Relaxed structures from a DFT study of these cases:
- a 2-atom Au cluster on bare GaN(10-10)
- a single Au adatom on bare GaN(10-10)
- a 3-atom Au cluster on bare GaN(10-10)
- a 4-atom Au cluster on bare GaN(10-10)
- a 5-atom Au cluster on bare GaN(10-10)
- a 6-atom Au cluster on bare GaN(10-10)

They can include metastable forms and reference structures, such as a clean host or a free molecule. Learned potentials proposed many of the starting structures, and made any amorphous part.

A slab (Au4Ga48N48), relaxed in r2SCAN+rVV10 with the first 48 atoms held:
100
Lattice="10.8451 0 0 -4.9375 9.0948 0 0 0 27.6" pbc="T T F"
N 8.517 0.959 2
N 0.464 2.475 2
N 3.256 3.991 2
N 6.048 5.507 2
N -2.005 7.022 2
N 0.787 8.538 2
Ga 1.319 0.9 2.248
Ga 4.111 2.416 2.248
Ga 6.903 3.932 2.248
Ga -1.15 5.448 2.248
Ga 1.642 6.964 2.248
Ga 4.434 8.479 2.248
Ga 6.825 0.746 2.797
Ga -1.228 2.262 2.797
Ga 1.564 3.778 2.797
Ga 4.356 5.293 2.797
Ga -3.697 6.809 2.797
Ga -0.904 8.325 2.797
N 3.105 0.939 2.882
N 5.898 2.455 2.882
N -2.156 3.97 2.882
N 0.637 5.486 2.882
N 3.429 7.002 2.882
N -4.624 8.518 2.882
N 7.118 0.207 4.729
N -0.935 1.723 4.729
N 1.857 3.238 4.729
N 4.649 4.754 4.729
N -3.404 6.27 4.729
N -0.612 7.786 4.729
Ga -0.011 0.02 4.779
Ga 2.781 1.536 4.779
Ga 5.573 3.052 4.779
Ga -2.48 4.567 4.779
Ga 0.312 6.083 4.779
Ga 3.105 7.599 4.779
N 1.699 0.199 5.649
Ga 8.215 1.514 5.622
N 4.491 1.715 5.649
Ga 0.162 3.03 5.622
N 7.284 3.231 5.649
Ga 2.955 4.546 5.622
N -0.77 4.747 5.649
Ga 5.747 6.062 5.622
N 2.023 6.263 5.649
Ga -2.306 7.578 5.622
N 4.815 7.778 5.649
Ga 0.486 9.093 5.622
Ga 1.397 0.768 7.498
N 8.514 0.956 7.461
Ga 4.185 2.269 7.509
N 0.462 2.478 7.476
Ga 6.982 3.787 7.508
N 3.239 3.981 7.49
Ga -1.067 5.307 7.51
N 6.048 5.505 7.486
Ga 1.709 6.827 7.501
N -1.986 7.031 7.487
Ga 4.508 8.344 7.493
N 0.789 8.543 7.484
Ga 4.337 5.306 8.346
Ga -3.692 6.827 8.346
Ga 6.816 0.788 8.376
N 3.082 0.96 8.424
Ga 9.583 2.303 8.353
N 5.874 2.484 8.391
Ga 1.528 3.795 8.385
N -2.173 4.013 8.394
N 0.632 5.519 8.428
N 3.413 7.012 8.387
Ga -0.899 8.361 8.388
N -4.622 8.529 8.375
N 7.144 0.203 10.207
N 9.897 1.697 10.157
Ga 5.872 9.089 10.234
Ga 2.832 1.528 10.326
Ga 5.615 2.985 10.32
N 1.85 3.212 10.287
Ga -2.438 4.496 10.344
N 4.657 4.711 10.255
Ga 0.28 6.013 10.335
N -3.363 6.245 10.259
Ga 3.144 7.61 10.255
N -0.593 7.77 10.288
Ga 2.9 4.633 10.922
Ga 5.692 6.173 10.86
Ga -2.365 7.705 10.92
Ga 5.427 0.098 11.094
Ga 8.187 1.602 11.084
N 4.499 1.707 11.144
Ga 0.072 3.047 11.091
N 7.283 3.22 11.114
N 4.833 7.751 11.075
N 1.685 0.222 11.167
N -0.752 4.695 11.157
N 2.033 6.259 11.167
Au 0.364 1.034 12.754
Au 1.743 7.595 12.771
Au 8.748 1.024 13.465
Au 6.102 0.868 13.575

A slab (Au4Ga48N48), relaxed in r2SCAN+rVV10 with the first 48 atoms held:
100
Lattice="10.8451 0 0 -4.9375 9.0948 0 0 0 27.6" pbc="T T F"
N 8.517 0.959 2
N 0.464 2.475 2
N 3.256 3.991 2
N 6.048 5.507 2
N -2.005 7.022 2
N 0.787 8.538 2
Ga 1.319 0.9 2.248
Ga 4.111 2.416 2.248
Ga 6.903 3.932 2.248
Ga -1.15 5.448 2.248
Ga 1.642 6.964 2.248
Ga 4.434 8.479 2.248
Ga 6.825 0.746 2.797
Ga -1.228 2.262 2.797
Ga 1.564 3.778 2.797
Ga 4.356 5.293 2.797
Ga -3.697 6.809 2.797
Ga -0.904 8.325 2.797
N 3.105 0.939 2.882
N 5.898 2.455 2.882
N -2.156 3.97 2.882
N 0.637 5.486 2.882
N 3.429 7.002 2.882
N -4.624 8.518 2.882
N 7.118 0.207 4.729
N -0.935 1.723 4.729
N 1.857 3.238 4.729
N 4.649 4.754 4.729
N -3.404 6.27 4.729
N -0.612 7.786 4.729
Ga -0.011 0.02 4.779
Ga 2.781 1.536 4.779
Ga 5.573 3.052 4.779
Ga -2.48 4.567 4.779
Ga 0.312 6.083 4.779
Ga 3.105 7.599 4.779
N 1.699 0.199 5.649
Ga 8.215 1.514 5.622
N 4.491 1.715 5.649
Ga 0.162 3.03 5.622
N 7.284 3.231 5.649
Ga 2.955 4.546 5.622
N -0.77 4.747 5.649
Ga 5.747 6.062 5.622
N 2.023 6.263 5.649
Ga -2.306 7.578 5.622
N 4.815 7.778 5.649
Ga 0.486 9.093 5.622
Ga 1.406 0.766 7.496
N 8.516 0.96 7.477
Ga 4.191 2.277 7.514
N 0.459 2.475 7.485
Ga 6.977 3.796 7.502
N 3.264 3.994 7.486
Ga -1.078 5.305 7.514
N 6.049 5.505 7.472
Ga 1.707 6.817 7.496
N -2.012 7.018 7.486
Ga 4.509 8.342 7.49
N 0.79 8.543 7.485
Ga 6.817 0.791 8.367
N 3.095 0.965 8.405
Ga 9.584 2.293 8.367
N 5.893 2.493 8.417
Ga 1.553 3.808 8.354
N 8.66 3.995 8.417
Ga 4.365 5.322 8.382
N 0.62 5.509 8.405
Ga 7.12 6.818 8.382
N 3.417 7.019 8.363
Ga -0.923 8.351 8.354
N -4.632 8.537 8.362
Ga 0.058 0.029 10.221
N 7.122 0.183 10.228
N -0.917 1.706 10.228
Ga 3.06 7.546 10.221
Ga 2.807 1.5 10.343
Ga 5.599 3.01 10.332
N 1.88 3.21 10.257
Ga 8.386 4.523 10.332
N 4.691 4.757 10.256
Ga 0.328 6.042 10.343
N 7.416 6.236 10.256
N -0.601 7.751 10.257
Ga 5.347 0.133 10.883
Ga 0.091 3.167 10.883
Ga 2.908 4.679 10.884
Ga -2.392 7.689 10.885
N 4.793 7.819 10.977
N 1.7 0.185 11.116
N 4.5 1.714 11.14
N -0.773 4.739 11.14
N 2.035 6.254 11.116
Ga 8.248 1.454 11.162
N 7.338 3.131 11.208
Ga 5.708 6.134 11.245
Au 6.642 4.414 12.798
Au 4.34 8.657 12.811
Au 5.54 6.451 13.935
Au 4.441 8.484 15.348

A slab (Au4Ga48N48), relaxed in PBEsol with the first 48 atoms held:
100
Lattice="10.8451 0 0 -4.9375 9.0948 0 0 0 27.6" pbc="T T F"
N 8.517 0.959 2
N 0.464 2.475 2
N 3.256 3.991 2
N 6.048 5.507 2
N -2.005 7.022 2
N 0.787 8.538 2
Ga 1.319 0.9 2.248
Ga 4.111 2.416 2.248
Ga 6.903 3.932 2.248
Ga -1.15 5.448 2.248
Ga 1.642 6.964 2.248
Ga 4.434 8.479 2.248
Ga 6.825 0.746 2.797
Ga -1.228 2.262 2.797
Ga 1.564 3.778 2.797
Ga 4.356 5.293 2.797
Ga -3.697 6.809 2.797
Ga -0.904 8.325 2.797
N 3.105 0.939 2.882
N 5.898 2.455 2.882
N -2.156 3.97 2.882
N 0.637 5.486 2.882
N 3.429 7.002 2.882
N -4.624 8.518 2.882
N 7.118 0.207 4.729
N -0.935 1.723 4.729
N 1.857 3.238 4.729
N 4.649 4.754 4.729
N -3.404 6.27 4.729
N -0.612 7.786 4.729
Ga -0.011 0.02 4.779
Ga 2.781 1.536 4.779
Ga 5.573 3.052 4.779
Ga -2.48 4.567 4.779
Ga 0.312 6.083 4.779
Ga 3.105 7.599 4.779
N 1.699 0.199 5.649
Ga 8.215 1.514 5.622
N 4.491 1.715 5.649
Ga 0.162 3.03 5.622
N 7.284 3.231 5.649
Ga 2.955 4.546 5.622
N -0.77 4.747 5.649
Ga 5.747 6.062 5.622
N 2.023 6.263 5.649
Ga -2.306 7.578 5.622
N 4.815 7.778 5.649
Ga 0.486 9.093 5.622
Ga 1.388 0.752 7.514
N 8.518 0.963 7.483
Ga 4.191 2.273 7.512
N 0.443 2.462 7.494
Ga 6.989 3.79 7.518
N 3.255 3.988 7.49
Ga -1.085 5.308 7.505
N 6.066 5.513 7.487
Ga 1.719 6.826 7.497
N -2.008 7.025 7.483
Ga 4.516 8.348 7.507
N 0.791 8.536 7.458
Ga 6.792 0.788 8.36
N 3.08 0.969 8.398
Ga 9.581 2.276 8.404
N 5.88 2.497 8.405
Ga 1.542 3.786 8.351
N -2.158 4.003 8.449
Ga 4.361 5.31 8.355
N 0.622 5.493 8.388
Ga -3.698 6.842 8.389
N 3.433 7.014 8.384
Ga -0.911 8.369 8.359
N 6.2 8.543 8.453
N 7.097 0.18 10.165
Ga 3.08 7.577 10.247
N -0.582 7.777 10.175
Ga 2.825 1.469 10.323
N 9.903 1.701 10.318
N 1.857 3.188 10.264
N 4.695 4.723 10.268
Ga 0.352 6.089 10.255
N 7.447 6.239 10.288
Ga 0.035 0.016 10.367
Ga 5.623 2.977 10.359
Ga 8.338 4.493 10.365
Ga 0.095 3.143 10.941
Ga 2.9 4.652 10.857
Ga 5.671 6.2 10.932
Ga -2.3 7.646 11.037
Ga 5.381 0.073 11.091
Ga 8.118 1.519 11.122
N 4.49 1.704 11.134
N 2.042 6.231 11.083
N 1.724 0.186 11.187
N 7.303 3.176 11.19
N -0.764 4.773 11.22
N 4.789 7.811 11.209
Au -0.918 6.199 12.794
Au 3.374 8.559 12.778
Au -1.746 8.62 13.329
Au 0.896 8.39 13.442

A slab (Au4Ga48N48), relaxed in rev-vdW-DF2 with the first 48 atoms held:
100
Lattice="10.8451 0 0 -4.9375 9.0948 0 0 0 27.6" pbc="T T F"
N 8.517 0.959 2
N 0.464 2.475 2
N 3.256 3.991 2
N 6.048 5.507 2
N -2.005 7.022 2
N 0.787 8.538 2
Ga 1.319 0.9 2.248
Ga 4.111 2.416 2.248
Ga 6.903 3.932 2.248
Ga -1.15 5.448 2.248
Ga 1.642 6.964 2.248
Ga 4.434 8.479 2.248
Ga 6.825 0.746 2.797
Ga -1.228 2.262 2.797
Ga 1.564 3.778 2.797
Ga 4.356 5.293 2.797
Ga -3.697 6.809 2.797
Ga -0.904 8.325 2.797
N 3.105 0.939 2.882
N 5.898 2.455 2.882
N -2.156 3.97 2.882
N 0.637 5.486 2.882
N 3.429 7.002 2.882
N -4.624 8.518 2.882
N 7.118 0.207 4.729
N -0.935 1.723 4.729
N 1.857 3.238 4.729
N 4.649 4.754 4.729
N -3.404 6.27 4.729
N -0.612 7.786 4.729
Ga -0.011 0.02 4.779
Ga 2.781 1.536 4.779
Ga 5.573 3.052 4.779
Ga -2.48 4.567 4.779
Ga 0.312 6.083 4.779
Ga 3.105 7.599 4.779
N 1.699 0.199 5.649
Ga 8.215 1.514 5.622
N 4.491 1.715 5.649
Ga 0.162 3.03 5.622
N 7.284 3.231 5.649
Ga 2.955 4.546 5.622
N -0.77 4.747 5.649
Ga 5.747 6.062 5.622
N 2.023 6.263 5.649
Ga -2.306 7.578 5.622
N 4.815 7.778 5.649
Ga 0.486 9.093 5.622
Ga 1.396 0.749 7.531
N 8.514 0.962 7.494
Ga 4.192 2.266 7.531
N 0.448 2.466 7.505
Ga 6.986 3.787 7.531
N 3.256 3.989 7.502
Ga -1.08 5.309 7.524
N 6.067 5.516 7.504
Ga 1.716 6.824 7.516
N -2.002 7.03 7.504
Ga 4.514 8.343 7.519
N 0.782 8.536 7.484
Ga 6.794 0.781 8.397
N 3.084 0.968 8.438
Ga 9.585 2.274 8.423
N 5.881 2.496 8.439
Ga 1.547 3.787 8.386
Ga 4.364 5.307 8.386
N 0.621 5.499 8.435
Ga -3.689 6.841 8.429
N 3.43 7.013 8.419
Ga -0.911 8.36 8.427
N -2.16 4.003 8.47
N 6.197 8.538 8.466
N 7.106 0.181 10.221
N 9.902 1.691 10.335
N 1.867 3.193 10.305
N 4.693 4.727 10.31
Ga 0.353 6.088 10.322
N -3.377 6.258 10.345
Ga 3.083 7.568 10.295
N -0.589 7.782 10.284
Ga 0.044 0.005 10.383
Ga 2.825 1.463 10.384
Ga 5.618 2.977 10.405
Ga 8.336 4.493 10.39
Ga 0.116 3.097 11.014
Ga 2.903 4.652 10.952
Ga 5.697 6.176 11.016
Ga 5.397 0.084 11.176
N 1.7 0.201 11.239
Ga 8.13 1.533 11.172
N 4.489 1.712 11.208
N 2.04 6.241 11.173
Ga -2.305 7.68 11.198
N 7.299 3.19 11.251
N -0.758 4.737 11.252
N 4.799 7.801 11.256
Au -1.081 6.019 12.887
Au 3.514 8.611 12.864
Au 1.038 8.648 13.598
Au -1.623 8.366 13.804

A slab (Au4Ga48N48), relaxed in PBEsol with the first 48 atoms held:
100
Lattice="10.8451 0 0 -4.9375 9.0948 0 0 0 27.6" pbc="T T F"
N 8.517 0.959 2
N 0.464 2.475 2
N 3.256 3.991 2
N 6.048 5.507 2
N -2.005 7.022 2
N 0.787 8.538 2
Ga 1.319 0.9 2.248
Ga 4.111 2.416 2.248
Ga 6.903 3.932 2.248
Ga -1.15 5.448 2.248
Ga 1.642 6.964 2.248
Ga 4.434 8.479 2.248
Ga 6.825 0.746 2.797
Ga -1.228 2.262 2.797
Ga 1.564 3.778 2.797
Ga 4.356 5.293 2.797
Ga -3.697 6.809 2.797
Ga -0.904 8.325 2.797
N 3.105 0.939 2.882
N 5.898 2.455 2.882
N -2.156 3.97 2.882
N 0.637 5.486 2.882
N 3.429 7.002 2.882
N -4.624 8.518 2.882
N 7.118 0.207 4.729
N -0.935 1.723 4.729
N 1.857 3.238 4.729
N 4.649 4.754 4.729
N -3.404 6.27 4.729
N -0.612 7.786 4.729
Ga -0.011 0.02 4.779
Ga 2.781 1.536 4.779
Ga 5.573 3.052 4.779
Ga -2.48 4.567 4.779
Ga 0.312 6.083 4.779
Ga 3.105 7.599 4.779
N 1.699 0.199 5.649
Ga 8.215 1.514 5.622
N 4.491 1.715 5.649
Ga 0.162 3.03 5.622
N 7.284 3.231 5.649
Ga 2.955 4.546 5.622
N -0.77 4.747 5.649
Ga 5.747 6.062 5.622
N 2.023 6.263 5.649
Ga -2.306 7.578 5.622
N 4.815 7.778 5.649
Ga 0.486 9.093 5.622
Ga 1.406 0.765 7.5
N 8.516 0.961 7.481
Ga 4.193 2.277 7.519
N 0.458 2.475 7.489
Ga 6.977 3.796 7.506
N 3.265 3.995 7.49
Ga -1.078 5.303 7.519
N 6.049 5.505 7.475
Ga 1.708 6.817 7.501
N -2.013 7.017 7.49
Ga 4.509 8.342 7.493
N 0.791 8.543 7.489
Ga 6.817 0.791 8.376
N 3.095 0.966 8.412
Ga 9.583 2.293 8.376
N 5.893 2.494 8.429
Ga 1.553 3.807 8.361
N 8.659 3.996 8.429
Ga 4.365 5.321 8.39
N 0.619 5.509 8.412
Ga 7.12 6.817 8.39
N 3.418 7.02 8.372
Ga -0.923 8.35 8.361
N -4.634 8.537 8.372
Ga 0.059 0.03 10.233
N 7.123 0.184 10.241
N -0.919 1.705 10.241
Ga 3.058 7.545 10.234
Ga 5.601 3.01 10.348
N 1.881 3.209 10.265
Ga 8.386 4.522 10.348
N 4.694 4.758 10.267
N 7.413 6.235 10.267
N -0.6 7.75 10.265
Ga 2.808 1.5 10.35
Ga 0.328 6.041 10.35
Ga 5.344 0.137 10.886
Ga 0.09 3.172 10.886
Ga 2.906 4.683 10.887
Ga -2.394 7.693 10.887
N 4.79 7.824 11.001
N 1.7 0.189 11.135
N 2.031 6.257 11.135
Ga 8.252 1.447 11.188
N 4.497 1.718 11.162
N 7.338 3.131 11.242
N -0.774 4.744 11.162
Ga 5.707 6.135 11.261
Au 6.644 4.41 12.803
Au 4.352 8.635 12.834
Au 5.545 6.441 13.948
Au 4.461 8.444 15.368

A slab (Au4Ga48N48), relaxed in rev-vdW-DF2 with the first 48 atoms held:
100
Lattice="10.8451 0 0 -4.9375 9.0948 0 0 0 27.6" pbc="T T F"
N 8.517 0.959 2
N 0.464 2.475 2
N 3.256 3.991 2
N 6.048 5.507 2
N -2.005 7.022 2
N 0.787 8.538 2
Ga 1.319 0.9 2.248
Ga 4.111 2.416 2.248
Ga 6.903 3.932 2.248
Ga -1.15 5.448 2.248
Ga 1.642 6.964 2.248
Ga 4.434 8.479 2.248
Ga 6.825 0.746 2.797
Ga -1.228 2.262 2.797
Ga 1.564 3.778 2.797
Ga 4.356 5.293 2.797
Ga -3.697 6.809 2.797
Ga -0.904 8.325 2.797
N 3.105 0.939 2.882
N 5.898 2.455 2.882
N -2.156 3.97 2.882
N 0.637 5.486 2.882
N 3.429 7.002 2.882
N -4.624 8.518 2.882
N 7.118 0.207 4.729
N -0.935 1.723 4.729
N 1.857 3.238 4.729
N 4.649 4.754 4.729
N -3.404 6.27 4.729
N -0.612 7.786 4.729
Ga -0.011 0.02 4.779
Ga 2.781 1.536 4.779
Ga 5.573 3.052 4.779
Ga -2.48 4.567 4.779
Ga 0.312 6.083 4.779
Ga 3.105 7.599 4.779
N 1.699 0.199 5.649
Ga 8.215 1.514 5.622
N 4.491 1.715 5.649
Ga 0.162 3.03 5.622
N 7.284 3.231 5.649
Ga 2.955 4.546 5.622
N -0.77 4.747 5.649
Ga 5.747 6.062 5.622
N 2.023 6.263 5.649
Ga -2.306 7.578 5.622
N 4.815 7.778 5.649
Ga 0.486 9.093 5.622
Ga 1.408 0.761 7.519
N 8.516 0.961 7.495
Ga 4.193 2.273 7.537
N 0.458 2.476 7.503
Ga 6.979 3.792 7.524
N 3.264 3.995 7.505
Ga -1.075 5.301 7.537
N 6.049 5.506 7.491
Ga 1.71 6.813 7.519
N -2.013 7.018 7.505
Ga 4.511 8.338 7.511
N 0.79 8.543 7.503
Ga 6.819 0.785 8.409
Ga 9.588 2.288 8.409
Ga 1.555 3.802 8.396
Ga 4.367 5.316 8.425
Ga 7.124 6.812 8.425
N 3.419 7.019 8.41
Ga -0.92 8.346 8.397
N -4.633 8.536 8.41
N 3.095 0.966 8.452
N 5.892 2.494 8.464
N 8.66 3.997 8.464
N 0.62 5.51 8.452
Ga 0.059 0.023 10.283
N 7.125 0.184 10.285
N -0.92 1.704 10.285
N 1.881 3.209 10.313
N 4.695 4.758 10.318
N 7.413 6.234 10.318
Ga 3.064 7.542 10.283
N -0.6 7.75 10.313
Ga 2.809 1.496 10.408
Ga 5.602 3.006 10.394
Ga 8.388 4.519 10.394
Ga 0.331 6.038 10.408
Ga 5.352 0.127 10.976
Ga 0.093 3.16 10.976
Ga 2.91 4.675 10.978
Ga -2.39 7.685 10.978
N 4.79 7.823 11.08
N 1.694 0.19 11.212
N 4.498 1.719 11.237
N -0.777 4.743 11.237
N 2.033 6.262 11.212
Ga 8.252 1.448 11.254
N 7.335 3.136 11.301
Ga 5.711 6.128 11.335
Au 6.65 4.4 12.914
Au 4.336 8.664 12.925
Au 5.54 6.446 14.074
Au 4.424 8.512 15.483

A slab (Au5Ga48N48, net moment 1 μB), relaxed in r2SCAN+rVV10 with the first 48 atoms held:
101
Lattice="10.8451 0 0 -4.9375 9.0948 0 0 0 27.6" pbc="T T F"
N 8.517 0.959 2
N 0.464 2.475 2
N 3.256 3.991 2
N 6.048 5.507 2
N -2.005 7.022 2
N 0.787 8.538 2
Ga 1.319 0.9 2.248
Ga 4.111 2.416 2.248
Ga 6.903 3.932 2.248
Ga -1.15 5.448 2.248
Ga 1.642 6.964 2.248
Ga 4.434 8.479 2.248
Ga 6.825 0.746 2.797
Ga -1.228 2.262 2.797
Ga 1.564 3.778 2.797
Ga 4.356 5.293 2.797
Ga -3.697 6.809 2.797
Ga -0.904 8.325 2.797
N 3.105 0.939 2.882
N 5.898 2.455 2.882
N -2.156 3.97 2.882
N 0.637 5.486 2.882
N 3.429 7.002 2.882
N -4.624 8.518 2.882
N 7.118 0.207 4.729
N -0.935 1.723 4.729
N 1.857 3.238 4.729
N 4.649 4.754 4.729
N -3.404 6.27 4.729
N -0.612 7.786 4.729
Ga -0.011 0.02 4.779
Ga 2.781 1.536 4.779
Ga 5.573 3.052 4.779
Ga -2.48 4.567 4.779
Ga 0.312 6.083 4.779
Ga 3.105 7.599 4.779
N 1.699 0.199 5.649
Ga 8.215 1.514 5.622
N 4.491 1.715 5.649
Ga 0.162 3.03 5.622
N 7.284 3.231 5.649
Ga 2.955 4.546 5.622
N -0.77 4.747 5.649
Ga 5.747 6.062 5.622
N 2.023 6.263 5.649
Ga -2.306 7.578 5.622
N 4.815 7.778 5.649
Ga 0.486 9.093 5.622
Ga 1.39 0.769 7.497
N 8.524 0.958 7.481
Ga 4.184 2.28 7.503
N 0.47 2.481 7.471
Ga 6.968 3.796 7.496
N 3.252 3.987 7.48
Ga -1.074 5.309 7.492
N 6.038 5.511 7.493
Ga 1.73 6.827 7.499
N -2.008 7.019 7.475
Ga 4.517 8.334 7.512
N 0.781 8.538 7.488
Ga 6.819 0.769 8.351
N 3.089 0.956 8.409
Ga -1.225 2.292 8.359
N 5.881 2.472 8.405
Ga 1.55 3.805 8.39
N 8.674 3.991 8.375
Ga 4.318 5.314 8.389
N 0.624 5.513 8.368
Ga -3.703 6.845 8.375
N 3.417 7.032 8.404
Ga -0.936 8.338 8.371
N -4.622 8.553 8.411
N -0.906 1.696 10.221
N 1.846 3.209 10.224
Ga 8.339 4.54 10.245
Ga 0.389 6.083 10.24
N -3.394 6.269 10.239
N -0.619 7.768 10.24
N 7.157 0.178 10.259
Ga 2.784 1.497 10.273
Ga 5.614 3.051 10.298
N 4.628 4.72 10.269
Ga 3.139 7.537 10.343
Ga 5.912 9.055 10.312
Ga 5.394 0.062 10.891
Ga 8.175 1.652 10.895
Ga 5.671 6.175 10.888
N -0.761 4.757 10.988
N 4.532 1.678 11.121
Ga 0.125 3.08 11.112
N 7.3 3.231 11.122
N 2.02 6.257 11.12
N 4.831 7.766 11.141
N 1.731 0.154 11.22
Ga 2.867 4.601 11.187
Ga -2.293 7.535 11.256
Au 1.052 1.387 12.822
Au 3.77 2.792 12.79
Au -1.357 5.777 12.845
Au -0.859 3.093 13.64
Au 1.685 4.027 13.614

A slab (Au5Ga48N48, net moment 1 μB), relaxed in r2SCAN+rVV10 with the first 48 atoms held:
101
Lattice="10.8451 0 0 -4.9375 9.0948 0 0 0 27.6" pbc="T T F"
N 8.517 0.959 2
N 0.464 2.475 2
N 3.256 3.991 2
N 6.048 5.507 2
N -2.005 7.022 2
N 0.787 8.538 2
Ga 1.319 0.9 2.248
Ga 4.111 2.416 2.248
Ga 6.903 3.932 2.248
Ga -1.15 5.448 2.248
Ga 1.642 6.964 2.248
Ga 4.434 8.479 2.248
Ga 6.825 0.746 2.797
Ga -1.228 2.262 2.797
Ga 1.564 3.778 2.797
Ga 4.356 5.293 2.797
Ga -3.697 6.809 2.797
Ga -0.904 8.325 2.797
N 3.105 0.939 2.882
N 5.898 2.455 2.882
N -2.156 3.97 2.882
N 0.637 5.486 2.882
N 3.429 7.002 2.882
N -4.624 8.518 2.882
N 7.118 0.207 4.729
N -0.935 1.723 4.729
N 1.857 3.238 4.729
N 4.649 4.754 4.729
N -3.404 6.27 4.729
N -0.612 7.786 4.729
Ga -0.011 0.02 4.779
Ga 2.781 1.536 4.779
Ga 5.573 3.052 4.779
Ga -2.48 4.567 4.779
Ga 0.312 6.083 4.779
Ga 3.105 7.599 4.779
N 1.699 0.199 5.649
Ga 8.215 1.514 5.622
N 4.491 1.715 5.649
Ga 0.162 3.03 5.622
N 7.284 3.231 5.649
Ga 2.955 4.546 5.622
N -0.77 4.747 5.649
Ga 5.747 6.062 5.622
N 2.023 6.263 5.649
Ga -2.306 7.578 5.622
N 4.815 7.778 5.649
Ga 0.486 9.093 5.622
Ga 1.396 0.76 7.497
N 8.498 0.948 7.49
Ga 4.197 2.276 7.504
N 0.464 2.476 7.485
Ga 6.973 3.793 7.498
N 3.271 3.998 7.49
Ga -1.074 5.315 7.498
N 6.048 5.508 7.473
Ga 1.72 6.831 7.505
N -2 7.025 7.463
Ga 4.502 8.334 7.505
N 0.78 8.537 7.486
Ga 9.596 2.276 8.344
Ga 1.557 3.811 8.345
Ga 6.786 0.756 8.399
N 3.09 0.964 8.38
N 5.894 2.484 8.412
N 8.678 3.98 8.38
Ga 4.365 5.333 8.388
N 0.631 5.512 8.398
Ga -3.708 6.848 8.35
N 3.409 7.024 8.42
Ga -0.926 8.345 8.39
N -4.642 8.553 8.388
N 1.883 3.209 10.245
Ga -2.445 4.564 10.247
N -3.383 6.261 10.158
N -0.631 7.761 10.232
N 7.102 0.17 10.287
Ga 2.854 1.506 10.265
N 9.912 1.681 10.255
Ga 5.561 2.997 10.317
N 4.688 4.743 10.277
Ga 0.299 6.059 10.288
Ga 3.167 7.58 10.333
Ga 5.879 9.037 10.289
Ga 8.14 1.602 10.917
Ga 0.1 3.143 10.888
Ga 2.926 4.635 10.914
N 1.703 0.2 11.046
N 4.497 1.703 11.122
N -0.763 4.723 11.097
Ga 5.774 6.146 11.127
Ga -2.347 7.592 11.084
Ga 5.331 0.041 11.2
N 7.286 3.226 11.152
N 2.039 6.237 11.157
N 4.84 7.746 11.153
Au 7.136 4.713 12.752
Au 1.144 7.314 12.809
Au 1.674 0.677 13.15
Au -3.029 7.058 13.49
Au -0.828 8.729 13.629

A slab (Au5Ga48N48, net moment 1 μB), relaxed in r2SCAN+rVV10 with the first 48 atoms held:
101
Lattice="10.8451 0 0 -4.9375 9.0948 0 0 0 27.6" pbc="T T F"
N 8.517 0.959 2
N 0.464 2.475 2
N 3.256 3.991 2
N 6.048 5.507 2
N -2.005 7.022 2
N 0.787 8.538 2
Ga 1.319 0.9 2.248
Ga 4.111 2.416 2.248
Ga 6.903 3.932 2.248
Ga -1.15 5.448 2.248
Ga 1.642 6.964 2.248
Ga 4.434 8.479 2.248
Ga 6.825 0.746 2.797
Ga -1.228 2.262 2.797
Ga 1.564 3.778 2.797
Ga 4.356 5.293 2.797
Ga -3.697 6.809 2.797
Ga -0.904 8.325 2.797
N 3.105 0.939 2.882
N 5.898 2.455 2.882
N -2.156 3.97 2.882
N 0.637 5.486 2.882
N 3.429 7.002 2.882
N -4.624 8.518 2.882
N 7.118 0.207 4.729
N -0.935 1.723 4.729
N 1.857 3.238 4.729
N 4.649 4.754 4.729
N -3.404 6.27 4.729
N -0.612 7.786 4.729
Ga -0.011 0.02 4.779
Ga 2.781 1.536 4.779
Ga 5.573 3.052 4.779
Ga -2.48 4.567 4.779
Ga 0.312 6.083 4.779
Ga 3.105 7.599 4.779
N 1.699 0.199 5.649
Ga 8.215 1.514 5.622
N 4.491 1.715 5.649
Ga 0.162 3.03 5.622
N 7.284 3.231 5.649
Ga 2.955 4.546 5.622
N -0.77 4.747 5.649
Ga 5.747 6.062 5.622
N 2.023 6.263 5.649
Ga -2.306 7.578 5.622
N 4.815 7.778 5.649
Ga 0.486 9.093 5.622
Ga 1.396 0.76 7.504
N 8.518 0.958 7.472
Ga 4.19 2.276 7.51
N 0.456 2.474 7.484
Ga 6.982 3.797 7.5
N 3.261 3.994 7.485
Ga -1.081 5.304 7.509
N 6.052 5.507 7.472
Ga 1.71 6.826 7.493
N -2.014 7.018 7.491
Ga 4.516 8.345 7.491
N 0.788 8.543 7.483
Ga 1.552 3.799 8.349
Ga 6.822 0.792 8.369
N 3.091 0.967 8.403
Ga 9.583 2.284 8.38
N 5.893 2.491 8.4
N 8.667 3.996 8.413
Ga 4.367 5.319 8.373
N 0.628 5.511 8.408
Ga 7.116 6.821 8.395
N 3.418 7.016 8.371
Ga -0.925 8.357 8.351
N 6.205 8.537 8.39
N 7.131 0.195 10.215
N 9.919 1.703 10.226
N 4.692 4.75 10.234
Ga 3.122 7.6 10.207
Ga 0.035 0.02 10.277
Ga 2.807 1.488 10.34
Ga 5.611 3.003 10.307
N 1.872 3.203 10.259
Ga 8.384 4.522 10.326
Ga 0.272 6.035 10.301
N 7.418 6.233 10.268
N -0.603 7.757 10.258
Ga 5.366 0.135 10.884
Ga 0.078 3.151 10.885
Ga 2.944 4.61 10.89
Ga -2.397 7.692 10.891
N 2.029 6.232 11.044
N 1.702 0.187 11.131
N 4.504 1.715 11.124
N -0.773 4.735 11.148
N 4.813 7.795 11.063
N 7.335 3.145 11.171
Ga 8.249 1.47 11.256
Ga 5.707 6.112 11.261
Au 6.596 4.34 12.787
Au 4.052 8.862 12.919
Au 2.385 6.556 13.052
Au 5.075 6.116 13.841
Au 3.3 7.566 15.249
